Relaxed structures from a DFT study of In on Si's site at the C core of the basal 90° Shockley partial in SiC (P63mc)

They can include metastable forms and reference structures, such as a clean host or a free molecule. Learned potentials proposed many of the starting structures, and made any amorphous part.

The defect in the dipole's cell (C448InSi447, charge -1), relaxed in r2SCAN:
896
Lattice="19.5527 -20.1928 -1.5565 17.7566 20.1928 1.5522 0 0 12.3107" pbc="T T T"
C 8.889 -5.507 -0.064
C 17.573 -17.965 -0.014
Si 19.364 -17.342 -0.01
C 19.451 -15.448 -0.011
Si 15.938 -14.794 -0.012
Si 21.241 -14.823 -0.012
C 15.97 -12.905 -0.012
C 21.282 -12.92 -0.014
Si 14.206 -12.275 -0.012
Si 19.512 -12.288 -0.013
Si 24.852 -12.31 -0.02
C 14.205 -10.402 -0.013
C 19.52 -10.395 -0.012
C 24.864 -10.396 -0.015
Si 12.429 -9.791 -0.014
Si 17.743 -9.765 -0.011
Si 23.084 -9.755 -0.012
Si 28.433 -9.756 -0.016
C 12.412 -7.919 -0.019
C 17.721 -7.873 -0.01
C 23.075 -7.843 -0.009
C 28.442 -7.826 -0.009
Si 8.883 -7.353 -0.035
Si 14.171 -7.282 -0.012
Si 19.49 -7.241 -0.009
Si 24.857 -7.197 -0.008
Si 30.235 -7.203 -0.017
C 14.131 -5.408 -0.008
C 19.437 -5.351 -0.007
C 24.829 -5.284 -0.003
C 30.26 -5.285 -0.021
Si 10.644 -4.886 -0.021
Si 5.406 -4.816 -0.02
Si 15.876 -4.75 -0.006
Si 21.202 -4.706 -0.008
Si 32.081 -4.687 -0.012
Si 26.618 -4.617 0.031
C 10.653 -3.058 -0.011
C 5.481 -2.934 -0.016
C 15.78 -2.863 0.002
C 21.089 -2.811 -0.01
C 32.162 -2.781 -0.017
Si 13.995 -2.259 0.006
Si 3.784 -2.241 0.011
Si 19.268 -2.198 -0.005
Si 24.643 -2.115 0.013
Si 30.374 -2.107 -0.029
C 13.806 -0.384 0.035
C 19.064 -0.313 -0.002
C 36.005 -0.304 -0.006
C 26.564 -2.682 0.092
C 4.037 -0.35 0.072
Si 5.912 0.24 0.121
Si 12.018 0.216 0.108
C 11.824 2.057 0.171
Si 27.171 0.538 0.371
Si 9.408 0.203 1.196
C 8.07 -3.03 1.36
Si 25.081 0.535 1.404
C 8.971 2.094 1.406
C 20.22 -17.979 1.534
Si 22.029 -17.362 1.538
C 22.114 -15.464 1.529
C 16.804 -15.432 1.526
Si 23.918 -14.85 1.521
Si 18.582 -14.807 1.526
C 13.326 -12.883 1.528
C 18.622 -12.911 1.526
C 23.95 -12.937 1.521
Si 16.856 -12.281 1.526
Si 22.178 -12.295 1.525
C 11.55 -10.412 1.526
C 16.859 -10.398 1.527
C 22.19 -10.393 1.526
C 27.54 -10.406 1.522
Si 9.773 -9.808 1.524
Si 15.084 -9.776 1.527
Si 20.408 -9.761 1.528
Si 25.761 -9.754 1.524
C 9.765 -7.945 1.511
C 15.063 -7.894 1.526
C 20.391 -7.862 1.53
C 25.762 -7.83 1.529
Si 11.529 -7.325 1.525
Si 16.824 -7.256 1.529
Si 22.167 -7.225 1.53
Si 27.549 -7.186 1.535
C 6.256 -5.459 1.515
C 11.508 -5.467 1.529
C 16.774 -5.373 1.533
C 22.119 -5.33 1.532
C 27.556 -5.265 1.547
Si 8.029 -4.877 1.456
Si 13.241 -4.788 1.53
Si 18.528 -4.726 1.532
Si 23.892 -4.675 1.534
Si 29.384 -4.654 1.532
C 2.883 -2.873 1.542
C 13.168 -2.902 1.543
C 18.417 -2.834 1.535
C 23.777 -2.781 1.536
C 29.454 -2.757 1.533
Si 6.37 -2.36 1.524
Si 11.391 -2.319 1.531
Si 16.614 -2.217 1.542
Si 21.94 -2.175 1.534
Si 33.115 -2.172 1.526
C 21.698 -0.293 1.531
C 33.357 -0.28 1.5
Si 19.899 0.328 1.541
Si 35.157 0.337 1.524
Si 29.925 0.395 1.524
C 19.735 2.221 1.543
Si 10.783 2.744 1.539
Si 21.475 2.865 1.541
Si 31.856 2.894 1.543
C 5.242 4.698 1.536
C 10.693 4.661 1.528
C 16.079 4.715 1.544
C 21.402 4.75 1.546
C 31.92 4.78 1.542
Si 7.057 5.306 1.504
Si 12.472 5.315 1.535
Si 17.844 5.357 1.544
Si 28.427 5.458 1.548
C 7.073 7.233 1.528
C 12.445 7.234 1.539
C 17.804 7.253 1.544
C 23.122 7.282 1.547
C 28.427 7.322 1.542
Si 10.654 7.867 1.542
Si 16.016 7.87 1.543
Si 21.344 7.887 1.545
Si 26.652 7.915 1.548
C 10.661 9.786 1.545
C 16.009 9.767 1.545
C 21.33 9.765 1.542
C 26.645 9.775 1.538
Si 14.231 10.407 1.545
Si 19.559 10.396 1.543
Si 24.868 10.383 1.54
C 24.866 12.249 1.535
C 14.253 12.314 1.548
C 19.572 12.286 1.544
Si 16.041 12.931 1.547
Si 21.347 12.897 1.541
C 16.095 14.825 1.549
C 21.386 14.777 1.542
Si 17.891 15.45 1.549
Si 27.661 -2.092 1.607
C 11.148 -0.448 1.606
C 1.335 -0.318 1.552
C 16.406 -0.334 1.562
Si 3.142 0.302 1.569
Si 14.585 0.287 1.587
C 3.332 2.194 1.556
C 14.433 2.18 1.572
C 30.082 2.289 1.558
C 24.915 2.386 1.552
Si 5.159 2.795 1.551
Si 16.179 2.823 1.557
Si 26.665 2.992 1.602
C 26.668 4.847 1.573
Si 23.15 5.404 1.552
C 18.001 17.346 1.555
Si 16.253 17.995 1.552
C 28.156 -0.238 1.738
C 6.737 -0.525 1.755
C 8.273 -0.528 2.468
Si 8.806 -2.358 2.904
Si 8.882 -7.342 3.045
C 8.877 -5.485 3.019
Si 24.684 -2.119 3.045
C 24.415 -0.237 3.001
C 30.818 -0.248 3.014
Si 22.559 0.36 3.05
Si 7.946 2.717 2.966
C 7.954 4.643 3.025
C 17.566 -17.964 3.064
Si 19.357 -17.34 3.067
C 19.447 -15.447 3.065
Si 15.949 -14.781 3.066
Si 21.238 -14.821 3.064
C 15.976 -12.897 3.066
C 21.279 -12.919 3.063
Si 14.209 -12.277 3.068
Si 19.51 -12.287 3.065
Si 24.855 -12.312 3.057
C 14.207 -10.405 3.067
C 19.519 -10.395 3.066
C 24.866 -10.398 3.063
Si 12.432 -9.796 3.064
Si 17.741 -9.766 3.067
Si 23.085 -9.756 3.065
Si 28.434 -9.759 3.064
C 12.419 -7.929 3.059
C 17.72 -7.875 3.068
C 23.076 -7.844 3.068
C 28.442 -7.827 3.074
Si 14.173 -7.284 3.063
Si 19.489 -7.241 3.069
Si 24.859 -7.199 3.068
Si 30.235 -7.202 3.075
C 14.134 -5.409 3.065
C 19.436 -5.353 3.071
C 24.832 -5.288 3.069
C 30.262 -5.285 3.084
Si 5.409 -4.819 3.064
Si 10.616 -4.837 3.051
Si 15.874 -4.746 3.071
Si 21.2 -4.708 3.071
Si 32.087 -4.695 3.074
Si 26.622 -4.62 3.076
C 5.493 -2.942 3.072
C 10.571 -2.95 3.059
C 15.772 -2.854 3.078
C 21.083 -2.816 3.071
C 32.181 -2.8 3.078
C 26.572 -2.687 3.079
Si 3.783 -2.248 3.079
Si 13.979 -2.247 3.085
Si 19.266 -2.199 3.075
Si 30.412 -2.11 3.069
C 3.967 -0.351 3.109
C 13.704 -0.367 3.141
C 19.055 -0.316 3.075
C 35.995 -0.301 3.075
Si 5.763 0.24 3.144
Si 0.497 0.322 3.093
Si 17.256 0.312 3.088
Si 32.561 0.361 3.051
C 6.061 2.131 3.066
C 11.666 2.116 3.115
C 17.094 2.204 3.09
C 22.362 2.247 3.081
C 32.707 2.256 3.076
C 27.528 2.377 3.148
Si 13.463 2.776 3.092
Si 18.839 2.844 3.083
Si 24.076 2.93 3.101
Si 34.481 2.871 3.075
Si 29.277 2.999 3.093
C 13.382 4.68 3.08
C 18.75 4.732 3.082
C 24.035 4.801 3.101
C 29.301 4.851 3.082
Si 9.765 5.277 3.061
Si 15.16 5.333 3.082
Si 20.506 5.374 3.084
Si 25.785 5.445 3.107
Si 31.07 5.437 3.081
C 9.759 7.212 3.076
C 15.125 7.24 3.082
C 20.468 7.263 3.083
C 25.772 7.31 3.091
Si 7.979 7.862 3.069
Si 13.333 7.86 3.08
Si 18.686 7.878 3.082
Si 23.996 7.903 3.086
Si 29.311 7.919 3.082
C 13.334 9.771 3.084
C 18.674 9.766 3.082
C 23.985 9.769 3.08
Si 11.555 10.424 3.082
Si 16.9 10.399 3.083
Si 22.212 10.39 3.081
C 11.57 12.35 3.086
C 16.92 12.299 3.085
C 22.217 12.269 3.08
Si 18.7 12.918 3.084
Si 23.991 12.867 3.073
Si 13.367 12.954 3.085
C 18.752 14.807 3.086
C 13.411 14.855 3.085
Si 20.537 15.426 3.084
Si 15.221 15.468 3.087
C 15.326 17.367 3.088
Si 18.907 17.979 3.095
Si 11.817 0.216 3.191
Si 27.876 0.565 3.443
Si 8.339 0.213 4.292
C 8.054 -3.011 4.495
Si 29.969 0.541 4.472
C 8.793 2.08 4.503
C 20.218 -17.978 4.602
Si 22.023 -17.358 4.604
C 22.113 -15.462 4.6
C 16.802 -15.434 4.605
Si 18.581 -14.809 4.606
Si 23.917 -14.848 4.594
C 13.323 -12.89 4.607
C 18.621 -12.912 4.605
C 23.95 -12.936 4.595
Si 16.856 -12.281 4.606
Si 22.177 -12.295 4.601
C 11.55 -10.412 4.603
C 16.859 -10.398 4.606
C 22.19 -10.393 4.604
C 27.539 -10.407 4.599
Si 9.774 -9.809 4.598
Si 15.084 -9.774 4.605
Si 20.409 -9.76 4.605
Si 25.761 -9.753 4.603
C 9.766 -7.948 4.584
C 15.062 -7.892 4.604
C 20.393 -7.86 4.607
C 25.761 -7.828 4.608
Si 11.529 -7.325 4.589
Si 16.824 -7.255 4.607
Si 22.17 -7.223 4.607
Si 27.544 -7.177 4.612
C 6.256 -5.465 4.596
C 11.508 -5.465 4.582
C 16.772 -5.372 4.609
C 22.126 -5.325 4.609
C 27.534 -5.241 4.625
Si 8.02 -4.869 4.555
Si 13.248 -4.799 4.604
Si 18.526 -4.726 4.61
Si 23.904 -4.668 4.607
Si 29.338 -4.603 4.609
C 2.887 -2.866 4.62
C 13.182 -2.921 4.614
C 18.413 -2.834 4.613
C 23.812 -2.765 4.599
C 29.336 -2.628 4.605
Si 11.412 -2.369 4.627
Si 6.375 -2.299 4.607
Si 16.612 -2.216 4.618
Si 21.952 -2.173 4.603
Si 33.126 -2.173 4.608
C 1.353 -0.317 4.639
C 16.412 -0.331 4.625
C 21.701 -0.293 4.58
C 33.357 -0.281 4.606
Si 14.598 0.287 4.642
Si 19.9 0.328 4.603
Si 35.154 0.338 4.616
Si 25.121 0.387 4.6
C 3.359 2.189 4.632
C 14.411 2.18 4.625
C 19.736 2.22 4.618
C 24.962 2.285 4.633
C 30.14 2.391 4.621
Si 10.69 2.682 4.603
Si 5.199 2.781 4.626
Si 16.172 2.823 4.622
Si 21.472 2.866 4.618
Si 31.89 2.937 4.617
C 10.656 4.621 4.611
C 5.253 4.688 4.614
C 16.079 4.714 4.621
C 21.4 4.751 4.622
C 26.665 4.833 4.649
C 31.94 4.809 4.618
Si 7.066 5.292 4.587
Si 12.455 5.292 4.617
Si 17.845 5.356 4.621
Si 23.145 5.417 4.628
Si 28.427 5.447 4.631
C 7.079 7.223 4.604
C 12.438 7.217 4.618
C 17.803 7.252 4.621
C 23.118 7.29 4.625
C 28.427 7.315 4.623
Si 10.653 7.854 4.614
Si 16.015 7.869 4.62
Si 21.342 7.891 4.622
Si 26.653 7.914 4.626
C 10.659 9.777 4.618
C 16.009 9.767 4.621
C 21.329 9.767 4.62
C 26.644 9.773 4.616
Si 14.231 10.405 4.621
Si 19.558 10.397 4.621
Si 24.869 10.383 4.617
C 14.252 12.315 4.623
C 19.572 12.287 4.622
C 24.867 12.252 4.612
Si 16.041 12.931 4.623
Si 21.347 12.897 4.62
C 16.094 14.826 4.625
C 21.387 14.777 4.621
Si 17.89 15.451 4.626
C 17.999 17.349 4.632
Si 16.25 17.995 4.629
Si 27.381 -2.063 4.674
C 6.59 -0.404 4.686
Si 3.175 0.298 4.665
Si 26.671 2.973 4.676
C 11.023 -0.543 4.837
C 26.896 -0.232 4.799
C 9.479 -0.561 5.512
Si 8.973 -2.389 5.969
C 17.573 -17.965 6.14
Si 19.364 -17.342 6.144
C 19.451 -15.449 6.143
Si 15.938 -14.795 6.144
Si 21.241 -14.824 6.142
C 15.97 -12.905 6.144
C 21.282 -12.92 6.141
Si 14.206 -12.275 6.144
Si 19.512 -12.288 6.143
Si 24.852 -12.31 6.134
C 14.205 -10.402 6.143
C 19.52 -10.395 6.143
C 24.864 -10.396 6.141
Si 12.429 -9.791 6.142
Si 17.742 -9.765 6.144
Si 23.084 -9.755 6.143
Si 28.433 -9.756 6.139
C 12.412 -7.919 6.137
C 17.721 -7.873 6.145
C 23.075 -7.843 6.146
C 28.442 -7.826 6.146
Si 8.883 -7.355 6.12
Si 14.171 -7.283 6.143
Si 19.49 -7.24 6.146
Si 24.858 -7.197 6.147
Si 30.235 -7.203 6.138
C 8.888 -5.509 6.091
C 14.13 -5.408 6.147
C 19.437 -5.351 6.148
C 30.26 -5.285 6.134
Si 10.643 -4.892 6.135
Si 5.407 -4.814 6.133
Si 15.874 -4.748 6.149
Si 21.202 -4.706 6.147
Si 32.081 -4.688 6.143
C 10.649 -3.067 6.144
C 5.486 -2.929 6.134
C 21.089 -2.811 6.144
C 32.161 -2.781 6.138
Si 19.268 -2.197 6.15
Si 30.374 -2.106 6.126
C 24.237 -0.261 6.104
C 36.005 -0.303 6.148
C 30.64 -0.215 6.079
Si 22.494 0.351 6.13
Si 32.494 0.372 6.124
C 11.691 2.119 6.119
Si 7.955 2.719 6.095
C 7.957 4.645 6.126
Si 9.764 5.28 6.149
Si 7.979 7.862 6.146
C 24.829 -5.284 6.152
Si 26.619 -4.617 6.186
C 15.775 -2.858 6.157
C 26.564 -2.682 6.247
Si 13.987 -2.252 6.16
Si 3.787 -2.239 6.164
Si 24.643 -2.116 6.168
C 13.787 -0.367 6.184
C 4.047 -0.347 6.224
C 19.065 -0.313 6.152
Si 11.986 0.227 6.226
Si 0.492 0.323 6.164
Si 17.25 0.312 6.165
C 6.09 2.14 6.181
C 17.09 2.204 6.158
C 22.353 2.246 6.153
C 32.695 2.257 6.155
C 27.516 2.354 6.227
Si 13.473 2.789 6.154
Si 18.838 2.841 6.157
Si 24.07 2.934 6.156
Si 29.269 2.947 6.176
Si 34.477 2.868 6.157
C 13.387 4.688 6.157
C 18.749 4.73 6.16
C 24.032 4.803 6.16
C 29.294 4.82 6.169
Si 15.163 5.336 6.158
Si 20.506 5.373 6.161
Si 25.785 5.443 6.181
Si 31.064 5.425 6.159
C 9.759 7.214 6.151
C 15.127 7.241 6.158
C 20.468 7.262 6.161
C 25.772 7.309 6.167
Si 13.334 7.859 6.157
Si 18.686 7.878 6.16
Si 23.996 7.903 6.163
Si 29.311 7.92 6.16
C 13.336 9.769 6.157
C 18.674 9.766 6.16
C 23.985 9.768 6.157
Si 11.557 10.42 6.157
Si 16.9 10.399 6.16
Si 22.212 10.389 6.159
C 11.576 12.338 6.161
C 16.919 12.299 6.162
C 22.217 12.268 6.157
Si 18.7 12.919 6.161
Si 23.991 12.864 6.152
Si 13.37 12.951 6.163
C 18.752 14.809 6.163
C 13.417 14.851 6.167
Si 20.538 15.43 6.162
Si 15.224 15.467 6.166
C 15.332 17.365 6.168
Si 18.91 17.98 6.174
Si 5.928 0.243 6.277
Si 27.171 0.538 6.526
Si 9.402 0.2 7.367
C 8.068 -3.033 7.516
Si 8.028 -4.879 7.612
Si 25.081 0.535 7.56
C 8.967 2.091 7.574
C 20.221 -17.981 7.686
Si 22.029 -17.363 7.688
C 22.114 -15.466 7.682
C 16.804 -15.432 7.682
Si 23.918 -14.852 7.675
Si 18.583 -14.808 7.681
C 13.326 -12.883 7.683
C 18.622 -12.912 7.681
C 23.952 -12.938 7.676
Si 16.857 -12.281 7.681
Si 22.179 -12.295 7.68
C 11.55 -10.412 7.682
C 16.86 -10.398 7.682
C 22.19 -10.393 7.682
C 27.535 -10.396 7.677
Si 9.773 -9.808 7.679
Si 15.084 -9.776 7.682
Si 20.408 -9.762 7.683
Si 25.759 -9.75 7.68
C 9.765 -7.945 7.667
C 15.064 -7.894 7.681
C 20.391 -7.862 7.685
C 25.76 -7.827 7.685
Si 11.53 -7.325 7.682
Si 16.824 -7.256 7.684
Si 22.167 -7.225 7.685
Si 27.548 -7.185 7.69
C 6.255 -5.46 7.67
C 11.508 -5.467 7.685
C 16.774 -5.373 7.687
C 22.119 -5.33 7.687
C 27.556 -5.264 7.702
Si 13.241 -4.788 7.685
Si 18.527 -4.726 7.687
Si 23.892 -4.675 7.689
Si 29.384 -4.654 7.688
C 2.882 -2.873 7.694
C 13.167 -2.901 7.697
C 18.417 -2.834 7.689
C 23.777 -2.781 7.691
C 29.454 -2.757 7.688
Si 6.368 -2.362 7.679
Si 11.391 -2.32 7.678
Si 16.613 -2.216 7.697
Si 21.94 -2.175 7.688
Si 33.115 -2.173 7.682
C 11.149 -0.448 7.738
C 1.334 -0.318 7.703
C 16.404 -0.333 7.711
C 21.698 -0.293 7.686
C 33.357 -0.28 7.655
Si 3.14 0.302 7.718
Si 14.584 0.288 7.736
Si 19.899 0.328 7.696
Si 35.157 0.337 7.678
Si 29.925 0.395 7.679
C 3.327 2.194 7.695
C 14.428 2.181 7.69
C 19.734 2.221 7.698
C 30.082 2.289 7.714
C 24.915 2.386 7.708
Si 10.78 2.743 7.659
Si 5.152 2.796 7.686
Si 16.176 2.823 7.693
Si 21.475 2.865 7.696
Si 31.856 2.894 7.699
C 5.24 4.699 7.686
C 10.691 4.661 7.689
C 16.079 4.715 7.697
C 21.402 4.75 7.701
C 26.668 4.847 7.729
C 31.92 4.78 7.698
Si 7.056 5.306 7.666
Si 12.471 5.315 7.7
Si 17.843 5.357 7.698
Si 23.15 5.404 7.707
Si 28.428 5.458 7.703
C 7.073 7.233 7.68
C 12.444 7.234 7.698
C 17.804 7.253 7.698
C 23.122 7.282 7.703
C 28.427 7.322 7.698
Si 10.653 7.867 7.689
Si 16.016 7.87 7.698
Si 21.344 7.887 7.7
Si 26.652 7.915 7.704
C 10.661 9.786 7.693
C 16.009 9.767 7.698
C 21.33 9.765 7.698
C 26.645 9.775 7.694
Si 14.231 10.407 7.697
Si 19.559 10.396 7.699
Si 24.868 10.382 7.695
C 24.866 12.248 7.69
C 14.253 12.314 7.7
C 19.572 12.287 7.699
Si 16.041 12.931 7.701
Si 21.347 12.898 7.697
C 16.095 14.826 7.704
C 21.388 14.779 7.697
Si 17.891 15.45 7.704
C 18.001 17.346 7.709
Si 16.253 17.995 7.706
Si 27.661 -2.092 7.763
Si 26.665 2.991 7.758
C 6.732 -0.528 7.91
C 28.156 -0.238 7.893
C 8.262 -0.536 8.629
Si 8.803 -2.358 9.06
C 11.789 2.054 9.071
Si 7.878 2.707 9.119
C 17.569 -17.964 9.22
Si 19.36 -17.341 9.223
C 19.449 -15.448 9.221
Si 15.949 -14.781 9.222
Si 21.239 -14.823 9.22
C 15.977 -12.897 9.222
C 21.28 -12.92 9.219
Si 14.209 -12.277 9.223
Si 19.511 -12.288 9.221
Si 24.857 -12.311 9.213
C 14.207 -10.405 9.222
C 19.519 -10.396 9.222
C 24.865 -10.396 9.219
Si 12.432 -9.795 9.22
Si 17.742 -9.767 9.222
Si 23.084 -9.756 9.221
Si 28.433 -9.755 9.219
C 12.419 -7.929 9.215
C 17.72 -7.875 9.223
C 23.075 -7.844 9.223
C 28.441 -7.824 9.229
Si 8.883 -7.34 9.201
Si 14.173 -7.283 9.219
Si 19.489 -7.242 9.224
Si 24.858 -7.197 9.223
Si 30.235 -7.202 9.231
C 8.877 -5.482 9.175
C 14.134 -5.409 9.22
C 19.436 -5.353 9.226
C 24.831 -5.287 9.225
C 30.262 -5.285 9.239
Si 5.406 -4.822 9.218
Si 10.617 -4.83 9.207
Si 15.876 -4.748 9.226
Si 21.2 -4.708 9.226
Si 32.087 -4.695 9.229
Si 26.622 -4.619 9.231
C 5.487 -2.949 9.224
C 10.572 -2.939 9.215
C 15.777 -2.858 9.233
C 21.083 -2.816 9.226
C 32.181 -2.8 9.233
C 26.572 -2.686 9.234
Si 3.778 -2.251 9.233
Si 13.986 -2.252 9.24
Si 19.265 -2.199 9.23
Si 24.684 -2.119 9.2
Si 30.412 -2.11 9.225
C 19.053 -0.316 9.229
C 35.994 -0.302 9.229
C 24.414 -0.237 9.157
C 30.818 -0.248 9.17
Si 0.497 0.321 9.247
Si 17.253 0.311 9.242
Si 22.557 0.36 9.205
Si 32.561 0.361 9.207
C 6.006 2.129 9.197
C 17.084 2.204 9.238
C 22.36 2.247 9.237
C 32.708 2.256 9.231
Si 13.478 2.775 9.223
Si 18.832 2.843 9.235
Si 34.482 2.871 9.231
Si 29.277 2.999 9.248
C 7.951 4.644 9.182
C 13.384 4.686 9.237
C 18.748 4.731 9.237
C 29.301 4.851 9.238
Si 9.762 5.317 9.221
Si 15.158 5.335 9.238
Si 20.504 5.374 9.239
Si 31.071 5.437 9.237
C 9.747 7.246 9.212
C 15.128 7.243 9.236
C 20.467 7.263 9.238
C 25.772 7.31 9.246
Si 7.975 7.876 9.22
Si 13.339 7.873 9.237
Si 18.685 7.878 9.237
Si 23.996 7.903 9.241
Si 29.311 7.919 9.238
C 13.336 9.78 9.234
C 18.674 9.766 9.237
C 23.984 9.769 9.235
Si 11.554 10.425 9.236
Si 16.899 10.4 9.238
Si 22.212 10.39 9.236
C 16.919 12.299 9.239
C 22.217 12.269 9.235
C 11.569 12.35 9.24
Si 18.699 12.918 9.239
Si 23.99 12.867 9.228
Si 13.367 12.954 9.239
C 18.752 14.807 9.241
C 13.411 14.855 9.24
Si 20.537 15.426 9.238
Si 15.221 15.468 9.242
C 15.326 17.367 9.243
Si 18.907 17.979 9.248
C 3.953 -0.355 9.26
C 13.723 -0.381 9.29
Si 5.744 0.236 9.294
Si 11.857 0.216 9.306
C 27.528 2.377 9.304
Si 24.075 2.93 9.257
C 24.034 4.801 9.257
Si 25.785 5.445 9.263
Si 27.876 0.565 9.599
Si 8.283 0.192 10.456
Si 29.969 0.541 10.627
C 9.766 -7.947 10.739
Si 11.529 -7.323 10.745
C 11.508 -5.461 10.737
Si 8.019 -4.868 10.711
C 8.05 -3.009 10.651
C 21.699 -0.293 10.736
C 8.535 2.012 10.659
Si 7.066 5.293 10.743
C 20.22 -17.979 10.762
Si 22.027 -17.36 10.766
C 22.114 -15.464 10.758
C 16.802 -15.434 10.761
Si 23.918 -14.851 10.751
Si 18.582 -14.809 10.761
C 13.323 -12.89 10.762
C 18.622 -12.913 10.76
C 23.951 -12.937 10.751
Si 16.857 -12.281 10.761
Si 22.179 -12.295 10.757
C 11.55 -10.412 10.759
C 16.859 -10.398 10.762
C 22.19 -10.393 10.759
C 27.534 -10.397 10.755
Si 9.774 -9.809 10.754
Si 15.084 -9.774 10.76
Si 20.409 -9.761 10.76
Si 25.759 -9.749 10.758
C 15.063 -7.892 10.76
C 20.393 -7.86 10.762
C 25.759 -7.825 10.763
Si 16.824 -7.257 10.762
Si 22.17 -7.222 10.763
Si 27.544 -7.176 10.768
C 6.255 -5.465 10.752
C 16.774 -5.374 10.765
C 22.126 -5.325 10.764
C 27.534 -5.24 10.781
Si 13.248 -4.797 10.759
Si 18.527 -4.726 10.765
Si 23.903 -4.668 10.762
Si 29.339 -4.603 10.764
C 2.885 -2.869 10.775
C 13.185 -2.92 10.769
C 18.415 -2.835 10.769
C 23.811 -2.765 10.755
C 29.337 -2.628 10.76
Si 11.418 -2.352 10.783
Si 6.361 -2.31 10.763
Si 16.614 -2.218 10.773
Si 21.951 -2.173 10.758
Si 33.126 -2.173 10.764
Si 27.38 -2.063 10.829
C 6.552 -0.431 10.841
C 1.349 -0.319 10.795
C 16.415 -0.334 10.78
C 33.357 -0.281 10.762
Si 3.168 0.296 10.82
Si 14.6 0.284 10.798
Si 19.897 0.328 10.758
Si 35.155 0.337 10.772
Si 25.121 0.387 10.756
C 3.348 2.187 10.788
C 14.412 2.177 10.781
C 19.729 2.22 10.773
C 24.961 2.285 10.789
C 30.141 2.391 10.777
In 10.622 2.651 10.778
Si 5.182 2.778 10.78
Si 16.167 2.822 10.777
Si 21.468 2.865 10.773
Si 31.89 2.937 10.772
Si 26.671 2.973 10.831
C 5.25 4.687 10.769
C 16.079 4.715 10.776
C 10.659 4.845 10.764
C 21.399 4.751 10.777
C 26.665 4.833 10.805
C 31.94 4.809 10.774
Si 12.454 5.332 10.771
Si 17.843 5.356 10.776
Si 23.144 5.416 10.783
Si 28.427 5.448 10.786
C 7.081 7.229 10.759
C 12.457 7.253 10.773
C 17.804 7.253 10.776
C 23.118 7.29 10.78
C 28.427 7.315 10.779
Si 10.653 7.856 10.77
Si 16.016 7.871 10.775
Si 21.341 7.89 10.777
Si 26.653 7.914 10.782
C 10.658 9.783 10.774
C 16.009 9.768 10.776
C 21.329 9.767 10.775
C 26.644 9.773 10.771
Si 14.231 10.409 10.776
Si 19.557 10.396 10.776
Si 24.869 10.384 10.773
C 14.252 12.317 10.778
C 19.571 12.286 10.777
C 24.867 12.253 10.767
Si 16.041 12.932 10.778
Si 21.346 12.896 10.775
C 16.095 14.827 10.78
C 21.385 14.776 10.776
Si 17.89 15.451 10.781
C 18 17.349 10.786
Si 16.25 17.995 10.784
C 11.043 -0.521 10.997
C 26.896 -0.232 10.955
C 9.481 -0.55 11.659
Si 8.976 -2.381 12.121
C 30.64 -0.215 12.234
Si 7.901 2.709 12.25
C 24.237 -0.261 12.26
Si 0.493 0.322 12.322
Si 17.248 0.311 12.322
Si 22.493 0.351 12.285
Si 32.494 0.372 12.279
C 17.082 2.204 12.32
C 22.352 2.246 12.308
C 32.696 2.257 12.31
Si 13.499 2.786 12.339
Si 18.833 2.841 12.315
Si 24.069 2.934 12.311
Si 29.269 2.947 12.331
Si 34.478 2.868 12.313
C 7.955 4.646 12.28
C 13.39 4.692 12.31
C 18.748 4.73 12.316
C 24.032 4.802 12.315
C 29.294 4.82 12.324
Si 9.762 5.322 12.299
Si 15.162 5.338 12.313
Si 20.505 5.373 12.317
Si 25.785 5.443 12.336
Si 31.064 5.425 12.315
C 9.748 7.249 12.325
C 15.13 7.245 12.315
C 20.467 7.262 12.316
C 25.771 7.309 12.323
Si 7.975 7.876 12.305
Si 13.34 7.872 12.312
Si 18.685 7.878 12.316
Si 23.995 7.903 12.318
Si 29.311 7.92 12.315
C 13.338 9.778 12.317
C 18.674 9.766 12.315
C 23.985 9.769 12.313
Si 11.556 10.42 12.314
Si 16.899 10.399 12.316
Si 22.212 10.389 12.314
C 11.575 12.339 12.318
C 16.918 12.299 12.317
C 22.217 12.268 12.313
Si 18.699 12.918 12.316
Si 23.991 12.865 12.308
Si 13.37 12.951 12.32
C 18.751 14.808 12.319
C 13.417 14.851 12.322
Si 20.537 15.428 12.318
Si 15.224 15.467 12.321
C 15.332 17.365 12.324
Si 18.909 17.979 12.329
C 6.05 2.137 12.355
C 27.516 2.354 12.382
